Relaxed point defects in Al8Pd5Ni2 (R-3m)

Each is one defect in a periodic cell, named by the atoms that it adds and removes. Nearby atoms may have rearranged, and its site needn't be the most stable one. Unless it was free, the lattice is the bulk crystal's, which may come from another functional.

One Ni vacancy (Al56Ni13Pd35), relaxed in r2SCAN:
104
Lattice="10.548 3.6539 0 -2.1096 -10.9618 0 -2.1096 -1.218 -13.6849" pbc="T T T"
Al -2.114 -10.968 -12.981
Al 0.004 -7.308 -12.983
Al 4.223 -7.199 -12.993
Al -2.016 -3.713 -12.994
Al 2.108 -3.653 -12.984
Al 6.325 -3.65 -12.981
Al 4.121 -0.05 -12.993
Ni 0.015 -9.741 -12
Ni -2.122 -6.077 -12
Ni 2.127 -6.107 -12
Ni 6.32 -6.106 -11.999
Ni -0.025 -2.445 -11.999
Ni 4.223 -2.411 -11.999
Al -2.111 -8.526 -11.433
Al 2.115 -8.531 -11.411
Al 0.021 -4.888 -11.412
Al 4.22 -4.844 -11.413
Al 2.082 -1.229 -11.412
Al 6.327 -1.209 -11.41
Al 8.429 2.43 -11.407
Pd 4.219 -7.296 -10.451
Pd -2.101 -3.662 -10.452
Pd 4.205 -0.006 -10.45
Pd -2.103 -10.953 -10.439
Pd -0.012 -7.305 -10.442
Pd 2.108 -3.653 -10.443
Pd 6.33 -3.665 -10.439
Al 6.328 1.218 -9.617
Al -0.003 -9.739 -9.519
Al -2.114 -6.092 -9.518
Al 2.105 -6.092 -9.521
Al 6.33 -6.092 -9.516
Al -0.003 -2.432 -9.519
Al 4.22 -2.436 -9.518
Pd 2.132 -8.542 -8.687
Pd -0.002 -4.871 -8.651
Pd 4.218 -4.873 -8.653
Pd 2.111 -1.213 -8.652
Pd 6.331 -1.189 -8.687
Pd 8.411 2.424 -8.683
Pd -2.111 -8.525 -8.645
Al -2.121 -10.965 -7.732
Al 0.008 -7.315 -7.737
Al 4.216 -7.311 -7.728
Al 2.108 -3.651 -7.723
Al 6.328 -3.644 -7.732
Al 4.224 0 -7.728
Al 8.437 0.003 -7.728
Pd 2.101 -6.089 -6.855
Pd 0.003 -2.427 -6.85
Pd 0.002 -9.743 -6.846
Pd -2.111 -6.092 -6.846
Pd 6.327 -6.091 -6.841
Pd 4.223 -2.442 -6.849
Pd 6.331 1.217 -6.83
Al -2.11 -8.529 -5.956
Al 2.114 -8.526 -5.965
Al -0.001 -4.868 -5.955
Al 4.215 -4.873 -5.953
Al 2.113 -1.217 -5.953
Al 6.33 -1.218 -5.964
Al 8.438 2.435 -5.956
Pd -2.112 -10.966 -5.028
Pd 0.003 -7.311 -5.037
Pd 4.221 -7.307 -5.027
Pd 2.105 -3.652 -5.018
Pd 6.329 -3.657 -5.025
Pd 4.226 0.002 -5.023
Pd 8.438 -0.001 -5.026
Al 0.004 -9.742 -4.167
Al 2.109 -6.091 -4.169
Al 6.329 -6.095 -4.155
Al -0.002 -2.433 -4.157
Al 4.22 -2.436 -4.166
Al 8.441 -2.439 -4.167
Al 6.335 1.219 -4.154
Pd 2.116 -8.527 -3.24
Pd 0.001 -4.868 -3.243
Pd 4.219 -4.874 -3.242
Pd 8.437 -4.874 -3.243
Pd 2.111 -1.213 -3.241
Pd 6.332 -1.22 -3.24
Pd 8.441 2.435 -3.22
Al -2.112 -10.964 -2.254
Al 0.001 -7.308 -2.275
Al 4.226 -7.309 -2.254
Al 6.331 -3.667 -2.254
Al 2.1 -3.647 -2.253
Al 4.232 0.007 -2.253
Al 8.441 0.005 -2.255
Ni -0.003 -9.745 -1.689
Ni 2.114 -6.093 -1.69
Ni 6.331 -6.107 -1.672
Ni -0.014 -2.426 -1.673
Ni 4.221 -2.437 -1.693
Ni 8.439 -2.43 -1.689
Ni 6.347 1.227 -1.672
Al 2.082 -8.513 -0.703
Al 0.003 -4.904 -0.704
Al 4.2 -4.858 -0.705
Al 8.465 -4.853 -0.703
Al 2.135 -1.206 -0.704
Al 6.327 -1.243 -0.704
Al 8.44 2.436 -0.638
